Relaxed structures from a DFT study of P on Cu's site at the 1/2⟨110⟩ 60° dislocation in Cu (Fm-3m)

They can include metastable forms and reference structures, such as a clean host or a free molecule. Learned potentials proposed many of the starting structures, and made any amorphous part.

The defect in the dipole's cell (Cu629P), relaxed in PBEsol with the first 423 atoms held:
630
Lattice="38.3183 0 -0.6299 1.134 24.7042 0.6525 0 0 7.559" pbc="T T T"
Cu 37.302 9.267 -0.253
Cu 34.447 11.239 -0.177
Cu 31.819 0.883 -0.057
Cu 25.798 4.902 -0.086
Cu 21.376 4.965 -0.121
Cu 16.905 5.121 -0.135
Cu 22.924 6.986 -0.073
Cu 27.272 6.958 -0.053
Cu 31.613 7.018 -0.056
Cu 18.603 7.118 -0.092
Cu 35.933 7.139 -0.117
Cu 33.022 9.123 -0.106
Cu 30.176 11.139 -0.064
Cu 36.321 1.027 0.007
Cu 33.232 2.956 -0.027
Cu 37.722 3.107 0.033
Cu 30.205 4.933 -0.049
Cu 34.618 5.036 -0.019
Cu 24.434 9.028 -0.037
Cu 28.729 9.04 -0.048
Cu 20.152 9.137 -0.045
Cu 1.882 7.311 0.271
Cu 34.638 21.572 0.59
Cu 36.044 23.65 0.636
Cu 2.519 1.179 0.718
Cu 0.779 5.183 0.729
Cu 37.773 19.651 0.664
Cu 39.147 21.733 0.676
Cu 3.948 3.23 0.837
Cu 36.519 17.538 0.844
Cu 7.054 1.239 0.867
Cu 38.01 13.446 0.908
Cu 11.574 1.232 0.953
Cu 8.514 3.272 1.002
Cu 5.376 5.264 1.049
Cu 36.582 11.314 0.997
Cu 35.155 15.408 1.004
Cu 13.071 3.241 1.051
Cu 19.151 5.034 1.129
Cu 14.624 5.216 1.125
Cu 9.965 5.306 1.124
Cu 38.073 7.225 1.056
Cu 35.164 9.186 1.094
Cu 33.741 13.292 1.095
Cu 34.068 0.947 1.237
Cu 31.001 2.902 1.207
Cu 23.59 4.921 1.154
Cu 28.002 4.907 1.194
Cu 32.408 4.977 1.225
Cu 20.756 7.04 1.176
Cu 25.098 6.959 1.198
Cu 29.444 6.98 1.209
Cu 33.777 7.071 1.185
Cu 16.478 7.215 1.163
Cu 8.213 7.37 1.197
Cu 12.332 7.409 1.169
Cu 26.582 9.021 1.222
Cu 22.288 9.067 1.22
Cu 30.876 9.075 1.191
Cu 18.027 9.23 1.212
Cu 13.807 9.441 1.219
Cu 9.595 9.493 1.25
Cu 32.311 11.181 1.15
Cu 35.471 3.026 1.258
Cu 36.843 5.107 1.274
Cu 5.38 9.435 1.33
Cu 6.79 11.538 1.327
Cu 15.279 11.455 1.26
Cu 11.032 11.574 1.276
Cu 8.23 13.638 1.325
Cu 12.496 13.624 1.302
Cu 9.696 15.72 1.333
Cu 13.987 15.659 1.337
Cu 6.839 17.767 1.347
Cu 3.883 19.775 1.335
Cu 2.234 23.81 1.326
Cu 4.005 7.338 1.35
Cu 2.533 11.462 1.442
Cu 3.964 13.57 1.393
Cu 1.111 15.571 1.445
Cu 5.401 15.675 1.358
Cu 2.503 17.683 1.365
Cu 11.186 17.778 1.36
Cu 8.288 19.837 1.367
Cu 12.703 19.811 1.406
Cu 5.296 21.849 1.355
Cu 9.753 21.882 1.421
Cu 6.732 23.905 1.412
Cu 1.119 9.351 1.524
Cu 14.21 21.822 1.469
Cu 11.227 23.913 1.505
Cu 0.26 1.11 1.93
Cu 35.528 19.575 1.856
Cu 36.899 21.653 1.904
Cu 33.785 23.576 1.852
Cu 38.3 23.733 1.927
Cu 1.669 3.186 1.986
Cu 38.663 17.619 2.031
Cu 4.785 1.219 2.052
Cu 9.318 1.248 2.18
Cu 13.827 1.177 2.232
Cu 6.231 3.251 2.2
Cu 3.078 5.236 2.17
Cu 38.716 11.397 2.162
Cu 37.29 15.494 2.156
Cu 34.39 17.446 2.242
Cu 15.343 3.156 2.32
Cu 10.794 3.279 2.294
Cu 37.302 9.267 2.267
Cu 34.447 11.239 2.343
Cu 35.876 13.363 2.262
Cu 25.798 4.902 2.434
Cu 21.376 4.965 2.399
Cu 16.905 5.121 2.384
Cu 7.662 5.286 2.365
Cu 12.299 5.29 2.387
Cu 22.924 6.986 2.447
Cu 18.603 7.118 2.427
Cu 35.933 7.139 2.403
Cu 14.389 7.326 2.424
Cu 10.282 7.41 2.438
Cu 33.022 9.123 2.414
Cu 31.819 0.883 2.463
Cu 36.321 1.027 2.526
Cu 33.232 2.956 2.492
Cu 30.205 4.933 2.47
Cu 34.618 5.036 2.501
Cu 27.272 6.958 2.466
Cu 31.613 7.018 2.463
Cu 6.117 7.343 2.503
Cu 24.434 9.028 2.483
Cu 28.729 9.04 2.472
Cu 20.152 9.137 2.475
Cu 15.915 9.339 2.473
Cu 7.49 9.461 2.54
Cu 11.7 9.499 2.49
Cu 30.176 11.139 2.456
Cu 17.398 11.351 2.517
Cu 13.156 11.537 2.525
Cu 37.722 3.107 2.552
Cu 4.665 11.505 2.634
Cu 8.911 11.566 2.556
Cu 6.098 13.609 2.611
Cu 10.362 13.648 2.569
Cu 14.627 13.561 2.56
Cu 7.548 15.706 2.6
Cu 11.843 15.705 2.593
Cu 4.669 17.732 2.61
Cu 13.359 17.744 2.632
Cu 9.011 17.784 2.611
Cu 1.675 19.72 2.579
Cu 6.086 19.815 2.609
Cu 10.493 19.836 2.647
Cu 3.066 21.799 2.589
Cu 7.524 21.876 2.647
Cu 4.482 23.87 2.623
Cu 3.256 9.406 2.669
Cu 1.828 13.517 2.715
Cu 3.254 15.63 2.651
Cu 11.98 21.866 2.709
Cu 8.982 23.918 2.724
Cu 1.882 7.311 2.79
Cu 13.468 23.881 2.791
Cu 34.638 21.572 3.11
Cu 2.519 1.179 3.238
Cu 0.779 5.183 3.249
Cu 37.773 19.651 3.183
Cu 39.147 21.733 3.195
Cu 36.044 23.65 3.156
Cu 7.054 1.239 3.387
Cu 3.948 3.23 3.357
Cu 38.01 13.446 3.427
Cu 36.519 17.538 3.364
Cu 11.574 1.232 3.472
Cu 8.514 3.272 3.521
Cu 36.582 11.314 3.517
Cu 35.155 15.408 3.524
Cu 13.071 3.241 3.571
Cu 19.151 5.034 3.649
Cu 14.624 5.216 3.644
Cu 5.376 5.264 3.569
Cu 9.965 5.306 3.644
Cu 38.073 7.225 3.576
Cu 35.164 9.186 3.614
Cu 33.741 13.292 3.615
Cu 31.001 2.902 3.727
Cu 23.59 4.921 3.674
Cu 28.002 4.907 3.713
Cu 32.408 4.977 3.744
Cu 20.756 7.04 3.696
Cu 25.098 6.959 3.718
Cu 29.444 6.98 3.729
Cu 33.777 7.071 3.705
Cu 16.478 7.215 3.683
Cu 8.213 7.37 3.717
Cu 12.332 7.409 3.689
Cu 26.582 9.021 3.741
Cu 22.288 9.067 3.739
Cu 30.876 9.075 3.711
Cu 18.027 9.23 3.732
Cu 13.807 9.441 3.739
Cu 32.311 11.181 3.669
Cu 34.068 0.947 3.757
Cu 35.471 3.026 3.777
Cu 36.843 5.107 3.793
Cu 5.38 9.435 3.849
Cu 9.595 9.493 3.769
Cu 6.79 11.538 3.847
Cu 15.279 11.455 3.779
Cu 11.032 11.574 3.796
Cu 8.23 13.638 3.844
Cu 12.496 13.624 3.822
Cu 2.234 23.81 3.846
Cu 4.005 7.338 3.87
Cu 3.964 13.57 3.913
Cu 5.401 15.675 3.878
Cu 9.696 15.72 3.853
Cu 13.987 15.659 3.857
Cu 2.503 17.683 3.885
Cu 6.839 17.767 3.866
Cu 11.186 17.778 3.88
Cu 3.883 19.775 3.854
Cu 8.288 19.837 3.887
Cu 12.703 19.811 3.925
Cu 5.296 21.849 3.875
Cu 9.753 21.882 3.941
Cu 6.732 23.905 3.932
Cu 1.119 9.351 4.043
Cu 2.533 11.462 3.961
Cu 1.111 15.571 3.965
Cu 14.21 21.822 3.989
Cu 11.227 23.913 4.024
Cu 0.26 1.11 4.449
Cu 35.528 19.575 4.376
Cu 36.899 21.653 4.424
Cu 33.785 23.576 4.372
Cu 38.3 23.733 4.447
Cu 1.669 3.186 4.505
Cu 38.663 17.619 4.55
Cu 4.785 1.219 4.571
Cu 9.318 1.248 4.7
Cu 6.231 3.251 4.719
Cu 3.078 5.236 4.69
Cu 38.716 11.397 4.681
Cu 37.29 15.494 4.676
Cu 13.827 1.177 4.751
Cu 15.343 3.156 4.84
Cu 10.794 3.279 4.814
Cu 37.302 9.267 4.786
Cu 35.876 13.363 4.781
Cu 34.39 17.446 4.762
Cu 21.376 4.965 4.919
Cu 16.905 5.121 4.904
Cu 7.662 5.286 4.885
Cu 12.299 5.29 4.907
Cu 18.603 7.118 4.947
Cu 35.933 7.139 4.922
Cu 14.389 7.326 4.943
Cu 33.022 9.123 4.934
Cu 34.447 11.239 4.862
Cu 31.819 0.883 4.982
Cu 36.321 1.027 5.046
Cu 33.232 2.956 5.012
Cu 25.798 4.902 4.953
Cu 30.205 4.933 4.99
Cu 34.618 5.036 5.02
Cu 22.924 6.986 4.966
Cu 27.272 6.958 4.986
Cu 31.613 7.018 4.983
Cu 6.117 7.343 5.022
Cu 10.282 7.41 4.958
Cu 24.434 9.028 5.003
Cu 28.729 9.04 4.992
Cu 20.152 9.137 4.994
Cu 15.915 9.339 4.992
Cu 11.7 9.499 5.01
Cu 30.176 11.139 4.975
Cu 17.398 11.351 5.037
Cu 13.156 11.537 5.045
Cu 37.722 3.107 5.072
Cu 7.49 9.461 5.06
Cu 8.911 11.566 5.076
Cu 6.098 13.609 5.131
Cu 10.362 13.648 5.089
Cu 14.627 13.561 5.08
Cu 7.548 15.706 5.12
Cu 11.843 15.705 5.113
Cu 4.669 17.732 5.129
Cu 9.011 17.784 5.13
Cu 1.675 19.72 5.099
Cu 6.086 19.815 5.129
Cu 3.066 21.799 5.109
Cu 4.482 23.87 5.142
Cu 3.256 9.406 5.188
Cu 4.665 11.505 5.153
Cu 1.828 13.517 5.234
Cu 3.254 15.63 5.17
Cu 13.359 17.744 5.151
Cu 10.493 19.836 5.167
Cu 7.524 21.876 5.167
Cu 11.98 21.866 5.229
Cu 8.982 23.918 5.244
Cu 1.882 7.311 5.31
Cu 13.468 23.881 5.311
Cu 34.638 21.571 5.63
Cu 37.773 19.651 5.703
Cu 39.147 21.733 5.715
Cu 36.044 23.65 5.675
Cu 2.519 1.179 5.758
Cu 0.779 5.183 5.768
Cu 7.054 1.239 5.907
Cu 3.948 3.23 5.877
Cu 38.01 13.446 5.947
Cu 36.519 17.538 5.883
Cu 11.574 1.232 5.992
Cu 8.514 3.272 6.041
Cu 36.582 11.314 6.036
Cu 35.155 15.408 6.043
Cu 13.071 3.241 6.09
Cu 5.376 5.264 6.088
Cu 38.073 7.225 6.096
Cu 35.164 9.186 6.133
Cu 33.741 13.292 6.134
Cu 31.001 2.902 6.247
Cu 23.59 4.921 6.194
Cu 28.002 4.907 6.233
Cu 19.151 5.034 6.168
Cu 14.624 5.216 6.164
Cu 9.965 5.306 6.164
Cu 20.756 7.04 6.215
Cu 25.098 6.959 6.237
Cu 29.444 6.98 6.249
Cu 33.777 7.071 6.224
Cu 16.478 7.215 6.202
Cu 8.213 7.37 6.236
Cu 12.332 7.409 6.209
Cu 30.876 9.075 6.231
Cu 32.311 11.181 6.189
Cu 34.068 0.947 6.277
Cu 35.471 3.026 6.297
Cu 32.408 4.977 6.264
Cu 36.843 5.107 6.313
Cu 26.582 9.021 6.261
Cu 22.288 9.067 6.259
Cu 18.027 9.23 6.251
Cu 13.807 9.441 6.258
Cu 9.595 9.493 6.289
Cu 15.279 11.455 6.299
Cu 11.032 11.574 6.316
Cu 12.496 13.624 6.342
Cu 4.005 7.338 6.389
Cu 5.38 9.435 6.369
Cu 6.79 11.538 6.367
Cu 3.964 13.57 6.433
Cu 8.23 13.638 6.364
Cu 5.401 15.675 6.397
Cu 9.696 15.72 6.373
Cu 13.987 15.659 6.377
Cu 2.503 17.683 6.404
Cu 6.839 17.767 6.386
Cu 11.186 17.778 6.4
Cu 3.883 19.775 6.374
Cu 8.288 19.837 6.406
Cu 12.703 19.811 6.445
Cu 5.296 21.849 6.395
Cu 2.234 23.81 6.365
Cu 2.533 11.462 6.481
Cu 1.111 15.571 6.484
Cu 14.21 21.822 6.509
Cu 9.753 21.882 6.461
Cu 6.732 23.905 6.452
Cu 11.227 23.913 6.544
Cu 1.119 9.351 6.563
Cu 35.528 19.575 6.895
Cu 36.899 21.653 6.944
Cu 33.785 23.576 6.892
Cu 0.26 1.11 6.969
Cu 1.669 3.186 7.025
Cu 38.3 23.733 6.966
Cu 4.785 1.219 7.091
Cu 38.663 17.619 7.07
Cu 9.318 1.248 7.22
Cu 6.231 3.251 7.239
Cu 3.078 5.236 7.209
Cu 38.716 11.397 7.201
Cu 37.29 15.494 7.196
Cu 13.827 1.177 7.271
Cu 10.794 3.279 7.334
Cu 35.876 13.363 7.301
Cu 34.39 17.446 7.281
Cu 15.343 3.156 7.359
Cu 7.662 5.286 7.405
Cu 12.299 5.29 7.426
Cu 6.117 7.343 7.542
Cu 14.389 7.326 7.463
Cu 10.282 7.41 7.478
Cu 15.915 9.339 7.512
Cu 11.7 9.499 7.53
Cu 7.49 9.461 7.58
Cu 17.398 11.351 7.556
Cu 13.156 11.537 7.565
Cu 8.911 11.566 7.595
Cu 10.362 13.648 7.61
Cu 14.627 13.561 7.599
Cu 7.548 15.706 7.64
Cu 11.843 15.705 7.633
Cu 4.669 17.732 7.649
Cu 1.675 19.72 7.619
Cu 6.086 19.815 7.648
Cu 3.066 21.799 7.628
Cu 3.256 9.406 7.708
Cu 4.665 11.505 7.673
Cu 6.098 13.609 7.651
Cu 3.254 15.63 7.69
Cu 13.359 17.744 7.671
Cu 9.011 17.784 7.651
Cu 10.493 19.836 7.686
Cu 7.524 21.876 7.688
Cu 11.98 21.866 7.75
Cu 4.482 23.87 7.662
Cu 1.828 13.517 7.754
Cu 8.982 23.918 7.763
Cu 13.468 23.881 7.83
Cu 18.34 0.991 -0.261
Cu 22.831 0.848 -0.227
Cu 27.316 0.82 -0.155
Cu 19.852 2.97 -0.182
Cu 24.316 2.869 -0.147
Cu 28.771 2.868 -0.083
Cu 31.608 13.243 -0.092
Cu 25.91 11.094 -0.017
Cu 21.647 11.161 -0.004
Cu 23.117 13.195 0.029
Cu 27.359 13.177 -0.007
Cu 28.778 15.285 0.005
Cu 30.155 17.396 0.033
Cu 24.562 15.26 0.062
Cu 21.816 17.338 0.128
Cu 25.999 17.299 0.11
P 24.129 19.496 0.176
Cu 28.662 19.458 0.201
Cu 20.946 21.558 0.242
Cu 25.528 21.445 0.275
Cu 22.474 23.54 0.331
Cu 33.241 19.514 0.437
Cu 30.088 21.495 0.38
Cu 26.983 23.486 0.387
Cu 31.526 23.53 0.526
Cu 20.588 0.905 1.013
Cu 16.084 1.089 0.986
Cu 25.073 0.823 1.06
Cu 22.087 2.905 1.092
Cu 26.544 2.858 1.142
Cu 17.605 3.057 1.068
Cu 29.571 0.843 1.158
Cu 28.043 11.107 1.226
Cu 29.481 13.208 1.219
Cu 30.891 15.31 1.21
Cu 32.267 17.402 1.166
Cu 23.778 11.109 1.252
Cu 19.52 11.245 1.257
Cu 25.236 13.174 1.275
Cu 20.995 13.261 1.297
Cu 16.751 13.47 1.3
Cu 26.673 15.245 1.303
Cu 22.464 15.288 1.334
Cu 18.239 15.482 1.344
Cu 23.903 17.406 1.357
Cu 28.056 17.376 1.354
Cu 19.774 17.495 1.396
Cu 15.52 17.684 1.383
Cu 26.389 19.427 1.44
Cu 21.68 19.482 1.429
Cu 17.149 19.686 1.428
Cu 30.941 19.48 1.533
Cu 23.223 21.485 1.518
Cu 18.693 21.659 1.493
Cu 15.713 23.816 1.549
Cu 27.81 21.476 1.571
Cu 24.729 23.496 1.612
Cu 20.218 23.628 1.578
Cu 29.259 23.508 1.708
Cu 32.365 21.517 1.75
Cu 22.831 0.849 2.291
Cu 18.339 0.991 2.26
Cu 19.853 2.967 2.339
Cu 27.323 0.827 2.364
Cu 24.317 2.869 2.373
Cu 28.773 2.87 2.437
Cu 31.608 13.243 2.428
Cu 33.019 15.344 2.381
Cu 25.91 11.096 2.504
Cu 21.648 11.162 2.516
Cu 23.118 13.197 2.547
Cu 27.359 13.178 2.514
Cu 28.779 15.284 2.526
Cu 18.871 13.36 2.559
Cu 24.559 15.273 2.573
Cu 20.35 15.367 2.602
Cu 16.119 15.583 2.602
Cu 25.969 17.334 2.633
Cu 30.154 17.397 2.554
Cu 17.664 17.601 2.649
Cu 21.854 17.372 2.651
Cu 24.052 19.466 2.691
Cu 28.66 19.459 2.721
Cu 19.404 19.596 2.693
Cu 14.92 19.761 2.679
Cu 16.447 21.751 2.744
Cu 25.541 21.477 2.807
Cu 20.967 21.555 2.759
Cu 17.964 23.726 2.823
Cu 30.087 21.495 2.899
Cu 22.476 23.545 2.851
Cu 26.997 23.5 2.909
Cu 33.241 19.514 2.956
Cu 31.525 23.53 3.045
Cu 20.591 0.899 3.536
Cu 16.084 1.089 3.506
Cu 25.075 0.826 3.58
Cu 22.087 2.903 3.612
Cu 17.604 3.058 3.588
Cu 29.571 0.843 3.677
Cu 26.545 2.858 3.662
Cu 28.043 11.107 3.745
Cu 29.481 13.208 3.739
Cu 30.892 15.309 3.73
Cu 32.267 17.402 3.685
Cu 23.779 11.111 3.772
Cu 19.52 11.245 3.776
Cu 25.235 13.181 3.793
Cu 20.993 13.259 3.816
Cu 16.751 13.469 3.819
Cu 26.669 15.253 3.819
Cu 22.46 15.276 3.854
Cu 18.239 15.482 3.863
Cu 23.909 17.347 3.904
Cu 28.049 17.377 3.87
Cu 19.778 17.494 3.911
Cu 15.522 17.685 3.902
Cu 21.719 19.497 3.948
Cu 17.149 19.688 3.948
Cu 26.37 19.438 3.955
Cu 23.247 21.493 4.034
Cu 18.703 21.659 4.011
Cu 30.94 19.481 4.053
Cu 27.815 21.477 4.089
Cu 24.733 23.511 4.134
Cu 20.223 23.624 4.097
Cu 15.713 23.816 4.069
Cu 29.259 23.509 4.228
Cu 32.365 21.517 4.27
Cu 22.832 0.846 4.815
Cu 18.34 0.991 4.778
Cu 27.321 0.826 4.885
Cu 24.316 2.868 4.893
Cu 19.852 2.968 4.857
Cu 31.608 13.243 4.948
Cu 33.019 15.344 4.901
Cu 28.773 2.869 4.957
Cu 25.91 11.097 5.022
Cu 21.647 11.16 5.036
Cu 27.359 13.177 5.032
Cu 28.778 15.284 5.043
Cu 23.117 13.194 5.069
Cu 18.871 13.36 5.077
Cu 24.562 15.261 5.105
Cu 20.349 15.367 5.12
Cu 16.119 15.583 5.122
Cu 30.153 17.398 5.072
Cu 25.968 17.337 5.153
Cu 21.853 17.374 5.165
Cu 17.664 17.6 5.169
Cu 24.05 19.463 5.21
Cu 28.66 19.46 5.241
Cu 19.402 19.595 5.206
Cu 14.919 19.761 5.2
Cu 25.545 21.481 5.298
Cu 20.968 21.553 5.282
Cu 16.447 21.751 5.261
Cu 17.964 23.726 5.341
Cu 30.087 21.495 5.42
Cu 22.482 23.532 5.379
Cu 26.995 23.501 5.428
Cu 33.241 19.514 5.476
Cu 31.525 23.53 5.565
Cu 16.084 1.089 6.025
Cu 25.07 0.822 6.101
Cu 20.589 0.903 6.053
Cu 22.087 2.905 6.132
Cu 17.605 3.057 6.107
Cu 29.571 0.843 6.198
Cu 26.543 2.857 6.182
Cu 30.891 15.309 6.249
Cu 32.267 17.401 6.205
Cu 23.779 11.109 6.292
Cu 28.043 11.106 6.265
Cu 19.52 11.245 6.295
Cu 25.237 13.173 6.315
Cu 29.481 13.208 6.258
Cu 20.993 13.26 6.335
Cu 16.752 13.47 6.339
Cu 26.673 15.247 6.335
Cu 22.462 15.286 6.374
Cu 18.239 15.483 6.382
Cu 23.903 17.383 6.444
Cu 28.055 17.377 6.385
Cu 19.773 17.495 6.427
Cu 15.52 17.684 6.422
Cu 26.382 19.43 6.472
Cu 21.668 19.477 6.468
Cu 17.149 19.686 6.468
Cu 18.694 21.659 6.529
Cu 30.941 19.48 6.573
Cu 23.233 21.451 6.565
Cu 27.808 21.477 6.608
Cu 20.219 23.627 6.615
Cu 15.713 23.816 6.588
Cu 24.728 23.49 6.655
Cu 29.258 23.508 6.749
Cu 32.366 21.517 6.79
Cu 33.019 15.344 7.421
Cu 18.869 13.355 7.597
Cu 20.341 15.352 7.64
Cu 16.119 15.582 7.641
Cu 17.662 17.598 7.689
Cu 19.398 19.592 7.73
Cu 14.919 19.761 7.719
Cu 16.447 21.75 7.782
Cu 17.964 23.725 7.861
